Relaxed structures from a DFT study of Ti on Al's site at the I2 stacking fault on (0001) in AlN (P63mc)

They can include metastable forms and reference structures, such as a clean host or a free molecule. Learned potentials proposed many of the starting structures, and made any amorphous part.

A guest at one site (Al119N120Ti, charge +1), relaxed in r2SCAN:
240
Lattice="9.3213 -5.3817 0 0 10.7633 0 -1.5536 -0.8969 24.9637" pbc="T T T"
N 4.661 -2.691 1.871
N 7.769 -2.691 1.872
N 0.001 0 1.872
N 3.108 0 1.872
N 6.215 0 1.871
N 1.554 2.691 1.872
N 4.661 2.691 1.872
N 7.768 2.691 1.871
N 0.001 5.382 1.871
N 3.108 5.382 1.871
N 6.215 5.382 1.871
N 1.554 8.073 1.872
Al 6.215 -3.588 2.46
Al 1.554 -0.897 2.462
Al 4.662 -0.897 2.461
Al 7.769 -0.897 2.46
Al 0.001 1.794 2.462
Al 3.108 1.794 2.462
Al 6.215 1.794 2.46
Al 1.554 4.485 2.461
Al 4.661 4.485 2.46
Al 7.768 4.485 2.461
Al 0.001 7.176 2.46
Al 3.108 7.176 2.46
N 6.215 -3.588 4.36
N 1.554 -0.897 4.363
N 4.661 -0.897 4.361
N 7.769 -0.897 4.36
N 0.001 1.794 4.363
N 3.108 1.794 4.363
N 6.215 1.794 4.36
N 1.554 4.485 4.361
N 4.661 4.485 4.36
N 7.768 4.485 4.361
N 0.001 7.176 4.36
N 3.108 7.176 4.36
Al 4.661 -2.692 4.945
Al 7.767 -2.69 4.945
Al 0 0 4.946
Al 3.109 0 4.946
Al 6.216 0 4.945
Al 1.554 2.692 4.946
Al 4.663 2.692 4.945
Al 7.768 2.69 4.945
Al 0 5.382 4.945
Al 3.108 5.382 4.945
Al 6.214 5.382 4.945
Al 1.554 8.071 4.945
N 4.662 -2.692 6.847
N 7.767 -2.69 6.848
N 6.216 0 6.847
N 4.663 2.692 6.848
N 7.768 2.69 6.847
N 0 5.383 6.847
N 3.109 5.383 6.847
N 6.214 5.382 6.847
N 1.554 8.071 6.848
N -0.001 -0.001 6.852
N 3.109 -0.001 6.852
N 1.554 2.692 6.852
Al 6.215 -3.589 7.431
Al 1.554 -0.901 7.423
Al 4.666 -0.9 7.426
Al 7.769 -0.896 7.431
Al -0.003 1.796 7.423
Al 3.111 1.796 7.423
Al 6.215 1.793 7.431
Al 1.554 4.491 7.426
Al 4.661 4.486 7.431
Al 7.763 4.482 7.426
Al 0 7.176 7.431
Al 3.109 7.176 7.431
N 6.216 -3.589 9.335
N 1.554 -0.897 9.334
N 4.666 -0.9 9.332
N 7.77 -0.897 9.335
N 0 1.794 9.334
N 3.108 1.794 9.334
N 6.214 1.793 9.335
N 1.554 4.491 9.332
N 4.66 4.484 9.335
N 7.763 4.482 9.333
N 0 7.177 9.335
N 3.108 7.177 9.335
Al 4.663 -2.694 9.921
Al 7.764 -2.688 9.92
Al -0.008 -0.005 9.878
Al 3.116 -0.005 9.878
Al 6.219 0 9.921
Al 1.554 2.7 9.878
Al 4.665 2.693 9.92
Al 7.766 2.688 9.921
Al -0.001 5.385 9.921
Al 3.11 5.385 9.921
Al 6.211 5.382 9.921
Al 1.554 8.068 9.92
N 4.665 -2.693 11.836
N 7.768 -2.69 11.837
N -0.018 -0.011 11.829
N 3.127 -0.011 11.829
N 6.219 -0.001 11.836
N 1.554 2.713 11.829
N 4.661 2.691 11.837
N 7.765 2.689 11.836
N 0 5.386 11.836
N 3.108 5.386 11.836
N 6.211 5.38 11.836
N 1.554 8.073 11.837
Al 6.212 -1.792 12.449
Ti 1.554 0.897 12.44
Al 7.768 0.897 12.449
Al 6.218 3.59 12.449
Al 1.554 6.276 12.449
Al 4.661 6.279 12.449
Al 7.734 -4.472 12.455
Al 3.114 -1.83 12.455
Al 4.696 0.91 12.455
Al -0.028 3.612 12.455
Al 3.136 3.612 12.455
Al -0.006 8.933 12.455
N 7.768 -4.484 14.353
N 3.108 -1.794 14.353
N 6.215 -1.794 14.354
N 1.554 0.897 14.371
N 4.662 0.897 14.353
N 7.769 0.897 14.353
N 0.001 3.589 14.353
N 3.108 3.589 14.353
N 6.215 3.588 14.354
N 1.554 6.279 14.354
N 4.661 6.279 14.353
N 0 8.969 14.353
Al 6.209 -3.585 14.973
Al 1.554 -0.928 14.987
Al 4.665 -0.898 14.973
Al 7.764 -0.892 14.973
Al -0.027 1.81 14.987
Al 3.136 1.81 14.987
Al 6.221 1.796 14.973
Al 1.554 4.489 14.973
Al 4.666 4.489 14.973
Al 7.765 4.483 14.973
Al 0 7.17 14.973
Al 3.109 7.17 14.973
N 6.215 -3.588 16.861
N 1.554 -0.897 16.863
N 4.661 -0.896 16.86
N 7.769 -0.897 16.861
N 0 1.794 16.863
N 3.108 1.795 16.863
N 6.215 1.794 16.861
N 1.554 4.485 16.86
N 4.661 4.485 16.861
N 7.769 4.485 16.86
N 0.001 7.176 16.861
N 3.108 7.176 16.861
Al 7.766 -4.486 17.47
Al 3.111 -1.795 17.47
Al 6.215 -1.794 17.467
Al 1.554 0.897 17.47
Al 4.664 0.896 17.47
Al 7.769 0.897 17.467
Al 0.001 3.592 17.47
Al 3.108 3.592 17.47
Al 6.215 3.588 17.467
Al 1.554 6.28 17.467
Al 4.661 6.279 17.467
Al -0.002 8.968 17.47
N 7.769 -4.484 19.357
N 3.108 -1.793 19.357
N 6.215 -1.793 19.356
N 1.554 0.897 19.357
N 4.661 0.897 19.357
N 7.769 0.897 19.357
N 0.001 3.588 19.357
N 3.108 3.588 19.357
N 6.215 3.588 19.356
N 1.554 6.279 19.356
N 4.661 6.279 19.356
N 0.001 8.97 19.357
Al 6.215 -3.587 19.96
Al 1.554 -0.897 19.961
Al 4.662 -0.897 19.961
Al 7.768 -0.896 19.96
Al 0.001 1.794 19.961
Al 3.108 1.794 19.961
Al 6.215 1.795 19.96
Al 1.554 4.485 19.961
Al 4.662 4.485 19.96
Al 7.768 4.485 19.961
Al 0.001 7.175 19.96
Al 3.108 7.175 19.96
N 6.215 -3.588 21.851
N 1.554 -0.897 21.852
N 4.661 -0.897 21.852
N 7.769 -0.897 21.851
N 0.001 1.794 21.852
N 3.108 1.794 21.852
N 6.215 1.794 21.851
N 1.554 4.485 21.852
N 4.661 4.485 21.851
N 7.769 4.485 21.852
N 0.001 7.176 21.851
N 3.108 7.176 21.851
Al 7.768 -4.485 22.451
Al 3.108 -1.794 22.45
Al 6.215 -1.794 22.45
Al 1.554 0.897 22.451
Al 4.662 0.897 22.45
Al 7.769 0.897 22.45
Al 0.001 3.588 22.45
Al 3.108 3.588 22.45
Al 6.215 3.588 22.45
Al 1.554 6.279 22.45
Al 4.661 6.279 22.45
Al 0.001 8.97 22.451
N 7.769 -4.485 24.344
N 3.108 -1.794 24.344
N 6.215 -1.794 24.344
N 1.554 0.897 24.345
N 4.661 0.897 24.344
N 7.769 0.897 24.344
N 0.001 3.588 24.344
N 3.108 3.588 24.344
N 6.215 3.588 24.344
N 1.554 6.279 24.344
N 4.661 6.279 24.344
N 0.001 8.97 24.344
Al 6.215 -3.588 24.938
Al 1.554 -0.897 24.939
Al 4.661 -0.897 24.938
Al 0.001 1.794 24.939
Al 3.108 1.794 24.938
Al 6.215 1.794 24.938
Al -1.553 4.485 24.938
Al 1.554 4.485 24.938
Al 4.661 4.485 24.938
Al 0.001 7.176 24.938
Al 3.108 7.176 24.938
Al -1.553 9.867 24.939

A guest at one site (Al119N120Ti, charge +1), relaxed in r2SCAN:
240
Lattice="9.3213 -5.3817 0 0 10.7633 0 -1.5536 -0.8969 24.9637" pbc="T T T"
N 4.661 -2.691 1.87
N 7.768 -2.691 1.873
N 0 0 1.876
N 3.106 -0.001 1.873
N 6.214 0 1.87
N 1.552 2.69 1.873
N 4.66 2.691 1.87
N 7.768 2.692 1.873
N 0 5.382 1.87
N 3.107 5.381 1.87
N 6.215 5.381 1.873
N 1.553 8.073 1.873
Al 6.213 -3.588 2.456
Al 1.553 -0.897 2.46
Al 4.661 -0.898 2.455
Al 7.768 -0.896 2.455
Al 0 1.794 2.46
Al 3.108 1.794 2.456
Al 6.213 1.793 2.455
Al 1.553 4.485 2.455
Al 4.66 4.484 2.455
Al 7.767 4.484 2.46
Al 0 7.175 2.456
Al 3.108 7.175 2.455
N 6.213 -3.587 4.358
N 1.553 -0.897 4.369
N 4.661 -0.898 4.358
N 7.767 -0.896 4.357
N 0 1.793 4.369
N 3.108 1.794 4.358
N 6.213 1.793 4.358
N 1.553 4.485 4.357
N 4.66 4.484 4.358
N 7.768 4.485 4.369
N 0 7.174 4.358
N 3.108 7.175 4.357
Al 4.659 -2.691 4.942
Al 7.763 -2.688 4.939
Al 0 0 4.943
Al 3.112 0.002 4.939
Al 6.214 0 4.942
Al 1.558 2.694 4.939
Al 4.661 2.691 4.942
Al 7.767 2.685 4.939
Al 0 5.38 4.942
Al 3.107 5.381 4.942
Al 6.208 5.384 4.939
Al 1.554 8.066 4.939
N 4.66 -2.691 6.846
N 7.763 -2.688 6.845
N 3.111 0.002 6.845
N 6.214 0 6.844
N 1.557 2.694 6.845
N 4.661 2.691 6.846
N 7.767 2.685 6.845
N 0 5.381 6.846
N 3.107 5.381 6.844
N 6.209 5.383 6.845
N 1.554 8.067 6.845
N 0 0 6.873
Al 6.21 -3.586 7.431
Al 1.57 -0.907 7.394
Al 4.665 -0.899 7.431
Al 7.766 -0.892 7.432
Al 0 1.813 7.394
Al 3.11 1.796 7.431
Al 6.21 1.79 7.432
Al 1.554 4.49 7.432
Al 4.655 4.483 7.431
Al 7.75 4.475 7.394
Al 0 7.171 7.431
Al 3.111 7.172 7.432
N 6.215 -3.589 9.335
N 1.585 -0.915 9.325
N 4.667 -0.9 9.334
N 7.767 -0.891 9.334
N 0 1.83 9.325
N 3.106 1.793 9.335
N 6.208 1.79 9.334
N 1.554 4.491 9.334
N 4.654 4.482 9.334
N 7.736 4.466 9.325
N 0 7.176 9.335
N 3.112 7.171 9.334
Al 4.659 -2.69 9.934
Al 7.738 -2.664 9.941
Ti 0 0 9.888
Al 3.145 0.011 9.941
Al 6.214 0 9.935
Al 1.582 2.718 9.941
Al 4.662 2.692 9.934
Al 7.759 2.652 9.941
Al 0 5.379 9.934
Al 3.107 5.381 9.935
Al 6.176 5.393 9.941
Al 1.562 8.033 9.941
N 4.661 -2.692 11.839
N 7.767 -2.689 11.838
N 0 0 11.829
N 3.109 -0.001 11.838
N 6.214 0 11.84
N 1.554 2.692 11.838
N 4.66 2.69 11.839
N 7.766 2.689 11.838
N 0 5.382 11.839
N 3.107 5.381 11.84
N 6.213 5.381 11.838
N 1.555 8.071 11.838
Al 7.743 -4.471 12.464
Al 3.111 -1.797 12.459
Al 6.21 -1.79 12.46
Al 1.578 0.911 12.464
Al 4.666 0.899 12.46
Al 7.767 0.891 12.46
Al 0 3.592 12.459
Al 3.111 3.591 12.46
Al 6.21 3.585 12.459
Al 1.555 6.273 12.46
Al 4.655 6.28 12.46
Al 0 8.941 12.464
N 7.769 -4.486 14.354
N 3.107 -1.794 14.357
N 6.215 -1.794 14.358
N 1.553 0.896 14.354
N 4.66 0.897 14.358
N 7.768 0.897 14.358
N 0 3.588 14.357
N 3.107 3.587 14.358
N 6.214 3.588 14.357
N 1.554 6.279 14.358
N 4.661 6.278 14.358
N 0 8.971 14.354
Al 6.212 -3.587 14.976
Al 1.556 -0.898 14.974
Al 4.661 -0.897 14.975
Al 7.768 -0.897 14.975
Al 0 1.796 14.974
Al 3.109 1.795 14.976
Al 6.214 1.794 14.975
Al 1.554 4.485 14.975
Al 4.661 4.484 14.975
Al 7.766 4.483 14.974
Al 0 7.173 14.976
Al 3.108 7.175 14.975
N 6.216 -3.588 16.864
N 1.554 -0.897 16.862
N 4.661 -0.897 16.864
N 7.768 -0.897 16.864
N 0 1.793 16.862
N 3.107 1.793 16.864
N 6.214 1.794 16.864
N 1.554 4.485 16.864
N 4.661 4.484 16.864
N 7.769 4.485 16.862
N 0 7.176 16.864
N 3.108 7.176 16.864
Al 7.769 -4.485 17.468
Al 3.108 -1.794 17.467
Al 6.215 -1.794 17.467
Al 1.554 0.897 17.468
Al 4.661 0.897 17.467
Al 7.768 0.897 17.467
Al 0 3.588 17.467
Al 3.107 3.588 17.467
Al 6.215 3.588 17.467
Al 1.554 6.279 17.467
Al 4.661 6.278 17.467
Al 0 8.97 17.468
N 7.768 -4.485 19.359
N 3.107 -1.794 19.359
N 6.215 -1.794 19.359
N 1.554 0.897 19.359
N 4.661 0.897 19.359
N 7.768 0.897 19.359
N 0 3.587 19.359
N 3.108 3.588 19.359
N 6.215 3.588 19.359
N 1.554 6.279 19.359
N 4.661 6.279 19.359
N 0 8.97 19.359
Al 6.215 -3.588 19.958
Al 1.554 -0.897 19.959
Al 4.661 -0.897 19.958
Al 7.768 -0.897 19.958
Al 0 1.794 19.959
Al 3.107 1.794 19.958
Al 6.215 1.794 19.958
Al 1.554 4.485 19.958
Al 4.661 4.485 19.958
Al 7.768 4.485 19.959
Al 0 7.176 19.958
Al 3.107 7.176 19.958
N 6.215 -3.588 21.853
N 1.553 -0.897 21.853
N 4.661 -0.897 21.853
N 7.768 -0.897 21.853
N 0 1.794 21.853
N 3.107 1.794 21.853
N 6.215 1.794 21.853
N 1.554 4.485 21.853
N 4.661 4.485 21.853
N 7.768 4.485 21.853
N 0 7.176 21.853
N 3.107 7.175 21.853
Al 7.768 -4.485 22.448
Al 3.107 -1.794 22.447
Al 6.214 -1.794 22.447
Al 1.554 0.897 22.448
Al 4.661 0.897 22.447
Al 7.768 0.897 22.447
Al 0 3.588 22.447
Al 3.107 3.588 22.447
Al 6.215 3.588 22.448
Al 1.554 6.279 22.447
Al 4.661 6.278 22.447
Al 0 8.969 22.448
N 7.768 -4.485 24.346
N 3.107 -1.794 24.345
N 6.214 -1.794 24.344
N 1.553 0.897 24.345
N 4.661 0.897 24.344
N 7.768 0.897 24.345
N 0 3.587 24.345
N 3.108 3.588 24.344
N 6.215 3.588 24.346
N 1.553 6.279 24.344
N 4.661 6.278 24.345
N 0 8.97 24.346
Al 6.214 -3.588 24.935
Al 1.553 -0.897 24.935
Al 4.661 -0.897 24.933
Al 7.768 -0.897 24.934
Al 0 1.794 24.935
Al 3.107 1.794 24.934
Al 6.214 1.794 24.935
Al 1.554 4.485 24.933
Al 4.661 4.484 24.935
Al 7.768 4.485 24.937
Al 0 7.176 24.935
Al 3.107 7.175 24.934

A guest at one site (Al119N120Ti, charge +1), relaxed in r2SCAN:
240
Lattice="9.3213 -5.3817 0 0 10.7633 0 -1.5536 -0.8969 24.9637" pbc="T T T"
N 4.661 -2.691 1.871
N 7.768 -2.691 1.871
N 0.001 0 1.871
N 3.108 0 1.871
N 6.215 0 1.871
N 1.554 2.691 1.871
N 4.661 2.691 1.872
N 7.768 2.691 1.871
N 0.001 5.382 1.871
N 3.108 5.382 1.871
N 6.215 5.382 1.871
N 1.554 8.073 1.871
Al 6.215 -3.588 2.465
Al 1.554 -0.897 2.466
Al 4.661 -0.897 2.466
Al 7.768 -0.897 2.466
Al 0.001 1.794 2.466
Al 3.108 1.794 2.466
Al 6.215 1.794 2.466
Al 1.554 4.485 2.466
Al 4.661 4.485 2.466
Al 7.768 4.485 2.466
Al 0.001 7.176 2.465
Al 3.108 7.176 2.466
N 6.215 -3.588 4.361
N 1.554 -0.897 4.362
N 4.661 -0.897 4.362
N 7.768 -0.897 4.362
N 0.001 1.794 4.362
N 3.108 1.794 4.362
N 6.215 1.794 4.362
N 1.554 4.485 4.362
N 4.661 4.485 4.362
N 7.768 4.485 4.362
N 0.001 7.176 4.361
N 3.108 7.176 4.362
Al 4.661 -2.691 4.951
Al 7.768 -2.691 4.951
Al 0 0 4.951
Al 3.108 0 4.952
Al 6.215 0 4.951
Al 1.554 2.691 4.952
Al 4.661 2.691 4.951
Al 7.769 2.691 4.951
Al 0.001 5.382 4.951
Al 3.108 5.382 4.951
Al 6.215 5.382 4.951
Al 1.554 8.072 4.951
N 4.662 -2.691 6.85
N 7.768 -2.691 6.85
N 0 0 6.851
N 3.108 0 6.851
N 6.215 0 6.851
N 1.554 2.691 6.851
N 4.661 2.691 6.851
N 7.769 2.691 6.85
N 0.001 5.382 6.85
N 3.108 5.382 6.851
N 6.215 5.382 6.85
N 1.554 8.073 6.85
Al 6.215 -3.588 7.437
Al 1.553 -0.898 7.435
Al 4.662 -0.898 7.435
Al 7.769 -0.898 7.435
Al 0 1.794 7.435
Al 3.108 1.794 7.434
Al 6.216 1.794 7.435
Al 1.554 4.486 7.435
Al 4.661 4.486 7.435
Al 7.767 4.484 7.435
Al 0.001 7.176 7.437
Al 3.108 7.177 7.435
N 6.215 -3.588 9.339
N 1.553 -0.897 9.338
N 4.662 -0.897 9.338
N 7.771 -0.898 9.337
N 0 1.793 9.338
N 3.108 1.794 9.338
N 6.215 1.793 9.338
N 1.555 4.486 9.338
N 4.661 4.486 9.338
N 7.766 4.483 9.337
N 0.001 7.176 9.339
N 3.108 7.178 9.337
Al 4.662 -2.691 9.922
Al 7.768 -2.692 9.922
Al -0.003 -0.002 9.916
Al 3.108 -0.002 9.913
Al 6.219 -0.002 9.916
Al 1.552 2.692 9.913
Al 4.663 2.692 9.913
Al 7.769 2.69 9.922
Al 0.001 5.382 9.922
Al 3.108 5.386 9.916
Al 6.214 5.382 9.922
Al 1.553 8.073 9.922
N 4.662 -2.689 11.84
N 7.77 -2.692 11.84
N -0.004 -0.002 11.837
N 3.108 0 11.839
N 6.219 -0.002 11.837
N 1.555 2.691 11.839
N 4.661 2.691 11.839
N 7.767 2.69 11.84
N 0.002 5.381 11.84
N 3.108 5.387 11.837
N 6.213 5.381 11.84
N 1.554 8.074 11.84
Al 7.765 -4.485 12.437
Al 3.108 -1.798 12.437
Al 6.217 -1.797 12.437
Al 1.546 0.892 12.399
Al 4.669 0.892 12.399
Al 7.772 0.897 12.437
Al -0.003 3.59 12.437
Al 3.108 3.597 12.399
Al 6.218 3.59 12.437
Al 1.552 6.282 12.437
Al 4.663 6.282 12.437
Al -0.001 8.966 12.437
N 1.533 0.885 14.346
N 4.682 0.885 14.347
N 3.108 3.612 14.346
N 7.764 -4.487 14.352
N 3.108 -1.793 14.354
N 6.219 -1.796 14.352
N 7.773 0.895 14.352
N 0.001 3.587 14.354
N 6.214 3.587 14.354
N 1.554 6.283 14.352
N 4.661 6.283 14.352
N -0.004 8.967 14.352
Al 6.215 -3.588 14.963
Al 1.546 -0.933 14.97
Al 4.669 -0.933 14.97
Al 7.766 -0.896 14.964
Al -0.035 1.805 14.97
Ti 3.108 1.794 14.956
Al 6.25 1.805 14.97
Al 1.526 4.51 14.97
Al 4.689 4.51 14.97
Al 7.771 4.486 14.964
Al 0.001 7.176 14.963
Al 3.108 7.173 14.964
N 6.215 -3.588 16.856
N 1.553 -0.898 16.857
N 4.662 -0.898 16.857
N 7.769 -0.897 16.857
N 0 1.794 16.857
N 3.108 1.794 16.871
N 6.216 1.794 16.857
N 1.554 4.486 16.857
N 4.662 4.486 16.857
N 7.768 4.484 16.857
N 0.001 7.176 16.856
N 3.108 7.176 16.857
Al 7.762 -4.487 17.465
Al 3.108 -1.798 17.467
Al 6.22 -1.798 17.464
Al 1.524 0.879 17.48
Al 4.692 0.879 17.48
Al 7.774 0.895 17.464
Al -0.003 3.59 17.467
Al 3.108 3.623 17.48
Al 6.218 3.59 17.467
Al 1.553 6.285 17.465
Al 4.662 6.285 17.465
Al -0.004 8.965 17.465
N 7.769 -4.484 19.353
N 3.108 -1.794 19.353
N 6.214 -1.794 19.352
N 1.554 0.897 19.355
N 4.661 0.897 19.355
N 7.768 0.897 19.352
N 0.001 3.588 19.353
N 3.108 3.588 19.355
N 6.214 3.588 19.353
N 1.554 6.278 19.353
N 4.661 6.278 19.353
N 0.001 8.97 19.353
Al 6.215 -3.588 19.96
Al 1.554 -0.901 19.963
Al 4.661 -0.901 19.963
Al 7.768 -0.897 19.96
Al -0.003 1.796 19.963
Al 3.108 1.794 19.964
Al 6.218 1.796 19.963
Al 1.551 4.487 19.963
Al 4.665 4.487 19.963
Al 7.769 4.485 19.96
Al 0.001 7.176 19.96
Al 3.108 7.175 19.96
N 6.215 -3.588 21.848
N 1.554 -0.897 21.849
N 4.661 -0.897 21.849
N 7.768 -0.897 21.848
N 0.001 1.794 21.849
N 3.108 1.794 21.849
N 6.215 1.794 21.849
N 1.554 4.485 21.849
N 4.661 4.485 21.849
N 7.768 4.485 21.848
N 0.001 7.176 21.848
N 3.108 7.176 21.848
Al 7.768 -4.485 22.452
Al 3.108 -1.794 22.453
Al 6.215 -1.794 22.452
Al 1.554 0.897 22.453
Al 4.662 0.897 22.453
Al 7.769 0.897 22.452
Al 0 3.588 22.453
Al 3.108 3.588 22.453
Al 6.215 3.588 22.453
Al 1.554 6.279 22.452
Al 4.661 6.279 22.452
Al 0 8.969 22.452
N 7.768 -4.485 24.343
N 3.108 -1.794 24.343
N 6.215 -1.794 24.343
N 1.554 0.897 24.343
N 4.661 0.897 24.343
N 7.768 0.897 24.343
N 0.001 3.588 24.343
N 3.108 3.588 24.343
N 6.215 3.588 24.343
N 1.554 6.279 24.343
N 4.661 6.279 24.343
N 0.001 8.969 24.343
Al 6.215 -3.588 24.942
Al 1.554 -0.897 24.942
Al 4.661 -0.897 24.942
Al 0 1.794 24.942
Al 3.108 1.794 24.942
Al 6.215 1.794 24.942
Al -1.553 4.485 24.942
Al 1.554 4.485 24.942
Al 4.661 4.485 24.942
Al 0.001 7.176 24.942
Al 3.108 7.176 24.942
Al -1.553 9.866 24.942

A guest at one site (Al119N120Ti, charge +1), relaxed in r2SCAN:
240
Lattice="9.3213 -5.3817 0 0 10.7633 0 -1.5536 -0.8969 24.9637" pbc="T T T"
N 4.661 -2.692 1.865
N 7.767 -2.691 1.865
N -0.001 -0.001 1.866
N 3.107 0 1.876
N 6.216 -0.001 1.866
N 1.554 2.69 1.876
N 4.66 2.69 1.876
N 7.769 2.691 1.865
N 0 5.381 1.865
N 3.107 5.382 1.866
N 6.215 5.381 1.865
N 1.554 8.071 1.865
Al 6.215 -3.588 2.449
Al 1.549 -0.901 2.447
Al 4.665 -0.901 2.447
Al -0.005 1.791 2.447
Al 6.22 1.791 2.447
Al 1.553 4.49 2.447
Al 4.662 4.49 2.447
Al 0 7.175 2.449
Al 7.769 -0.898 2.45
Al 3.107 1.793 2.451
Al 7.767 4.483 2.45
Al 3.107 7.176 2.45
N 6.215 -3.588 4.352
N 1.55 -0.901 4.353
N 4.665 -0.901 4.353
N 7.769 -0.898 4.354
N -0.004 1.791 4.353
N 3.108 1.793 4.381
N 6.219 1.791 4.353
N 1.553 4.489 4.353
N 4.662 4.489 4.353
N 7.768 4.484 4.354
N 0 7.175 4.352
N 3.108 7.175 4.354
Al 4.662 -2.697 4.939
Al 7.763 -2.69 4.939
Al -0.003 -0.003 4.939
Al 3.108 -0.02 4.903
Al 6.218 -0.003 4.939
Al 1.537 2.7 4.903
Al 4.678 2.7 4.903
Al 7.773 2.692 4.939
Al -0.004 5.385 4.939
Al 3.108 5.385 4.939
Al 6.219 5.385 4.939
Al 1.553 8.067 4.939
N 4.662 -2.699 6.841
N 7.762 -2.689 6.841
N 0.001 0 6.843
N 3.107 -0.039 6.833
N 6.214 0 6.843
N 1.521 2.709 6.833
N 4.694 2.709 6.833
N 7.775 2.693 6.841
N -0.005 5.385 6.841
N 3.108 5.38 6.843
N 6.22 5.385 6.841
N 1.553 8.065 6.841
Al 6.215 -3.589 7.442
Al 1.525 -0.925 7.448
Al 4.69 -0.925 7.448
Al 7.77 -0.899 7.442
Al -0.038 1.782 7.448
Ti 3.107 1.793 7.398
Al 6.253 1.782 7.448
Al 1.545 4.522 7.448
Al 4.67 4.522 7.448
Al 7.766 4.483 7.442
Al 0 7.175 7.442
Al 3.108 7.177 7.442
N 6.214 -3.589 9.336
N 1.553 -0.899 9.335
N 4.662 -0.899 9.335
N 7.768 -0.898 9.336
N -0.002 1.793 9.335
N 3.107 1.793 9.323
N 6.216 1.793 9.335
N 1.553 4.486 9.335
N 4.662 4.486 9.335
N 7.768 4.484 9.336
N 0 7.175 9.336
N 3.107 7.175 9.336
Al 4.662 -2.698 9.944
Al 7.762 -2.689 9.944
Al -0.003 -0.003 9.945
Al 6.218 -0.003 9.945
Al 7.774 2.692 9.944
Al -0.005 5.385 9.944
Al 3.107 5.385 9.945
Al 6.219 5.385 9.944
Al 1.553 8.066 9.944
Al 3.107 -0.032 9.95
Al 1.527 2.706 9.95
Al 4.688 2.706 9.95
N 4.661 -2.691 11.844
N 7.768 -2.692 11.844
N 0 -0.001 11.843
N 3.107 0.001 11.839
N 6.214 -0.001 11.843
N 1.555 2.689 11.839
N 4.659 2.689 11.839
N 7.768 2.69 11.844
N 0.001 5.381 11.844
N 3.107 5.381 11.843
N 6.214 5.381 11.844
N 1.554 8.072 11.844
Al 7.768 -4.485 12.462
Al 3.107 -1.798 12.463
Al 6.215 -1.795 12.462
Al 1.552 0.895 12.461
Al 4.663 0.895 12.461
Al 7.769 0.896 12.462
Al -0.002 3.588 12.463
Al 3.107 3.59 12.461
Al 6.217 3.588 12.463
Al 1.554 6.278 12.462
Al 4.661 6.278 12.462
Al 0 8.968 12.462
N 7.768 -4.486 14.362
N 3.107 -1.794 14.361
N 6.215 -1.795 14.362
N 1.554 0.896 14.36
N 4.661 0.896 14.36
N 7.768 0.896 14.362
N 0.001 3.587 14.361
N 3.107 3.587 14.36
N 6.214 3.587 14.361
N 1.554 6.278 14.362
N 4.661 6.278 14.362
N 0 8.969 14.362
Al 6.214 -3.588 14.976
Al 1.553 -0.898 14.975
Al 4.661 -0.898 14.976
Al 7.768 -0.898 14.976
Al 0 1.793 14.975
Al 3.107 1.793 14.975
Al 6.215 1.793 14.976
Al 1.554 4.484 14.976
Al 4.661 4.484 14.976
Al 7.768 4.484 14.976
Al 0 7.175 14.976
Al 3.107 7.175 14.976
N 6.214 -3.588 16.867
N 1.554 -0.897 16.867
N 4.661 -0.897 16.867
N 7.768 -0.898 16.867
N 0 1.793 16.867
N 3.107 1.793 16.866
N 6.214 1.793 16.867
N 1.554 4.484 16.867
N 4.661 4.484 16.867
N 7.768 4.484 16.867
N 0 7.175 16.867
N 3.107 7.175 16.867
Al 7.768 -4.485 17.466
Al 3.107 -1.794 17.466
Al 6.214 -1.794 17.466
Al 1.554 0.896 17.466
Al 4.661 0.896 17.466
Al 7.768 0.896 17.466
Al 0 3.587 17.466
Al 3.107 3.587 17.466
Al 6.214 3.587 17.466
Al 1.554 6.278 17.466
Al 4.661 6.278 17.466
Al 0 8.969 17.466
N 7.768 -4.485 19.36
N 3.107 -1.794 19.36
N 6.214 -1.794 19.36
N 1.554 0.896 19.36
N 4.661 0.896 19.36
N 7.768 0.896 19.36
N 0 3.587 19.36
N 3.107 3.587 19.36
N 6.215 3.587 19.36
N 1.554 6.278 19.36
N 4.661 6.278 19.36
N 0 8.969 19.36
Al 6.215 -3.589 19.955
Al 1.554 -0.897 19.955
Al 4.661 -0.897 19.955
Al 7.768 -0.898 19.955
Al 0 1.793 19.955
Al 3.107 1.793 19.956
Al 6.214 1.793 19.955
Al 1.554 4.484 19.955
Al 4.661 4.484 19.955
Al 7.768 4.484 19.955
Al 0 7.175 19.955
Al 3.107 7.175 19.955
N 6.215 -3.589 21.852
N 1.554 -0.897 21.853
N 4.661 -0.897 21.853
N 7.768 -0.898 21.852
N 0.001 1.793 21.853
N 3.107 1.793 21.853
N 6.214 1.793 21.852
N 1.554 4.484 21.853
N 4.66 4.484 21.852
N 7.768 4.484 21.853
N 0 7.175 21.852
N 3.107 7.175 21.852
Al 7.768 -4.485 22.443
Al 3.107 -1.794 22.443
Al 6.215 -1.795 22.441
Al 1.554 0.896 22.445
Al 4.661 0.896 22.443
Al 7.768 0.896 22.441
Al 0 3.587 22.443
Al 3.107 3.587 22.443
Al 6.214 3.587 22.441
Al 1.554 6.278 22.441
Al 4.661 6.278 22.441
Al 0.001 8.969 22.443
N 7.769 -4.485 24.344
N 3.107 -1.794 24.344
N 6.214 -1.794 24.341
N 1.554 0.896 24.347
N 4.66 0.897 24.344
N 7.768 0.896 24.341
N 0 3.586 24.344
N 3.107 3.586 24.344
N 6.215 3.587 24.341
N 1.554 6.278 24.341
N 4.661 6.278 24.341
N 0.001 8.969 24.344
Al 6.214 -3.588 24.927
Al 1.554 -0.898 24.931
Al 4.662 -0.898 24.927
Al 7.767 -0.897 24.927
Al 0 1.793 24.931
Al 3.108 1.793 24.931
Al 6.215 1.794 24.927
Al 1.554 4.485 24.927
Al 4.662 4.484 24.927
Al 7.767 4.484 24.927
Al 0 7.174 24.927
Al 3.107 7.174 24.927
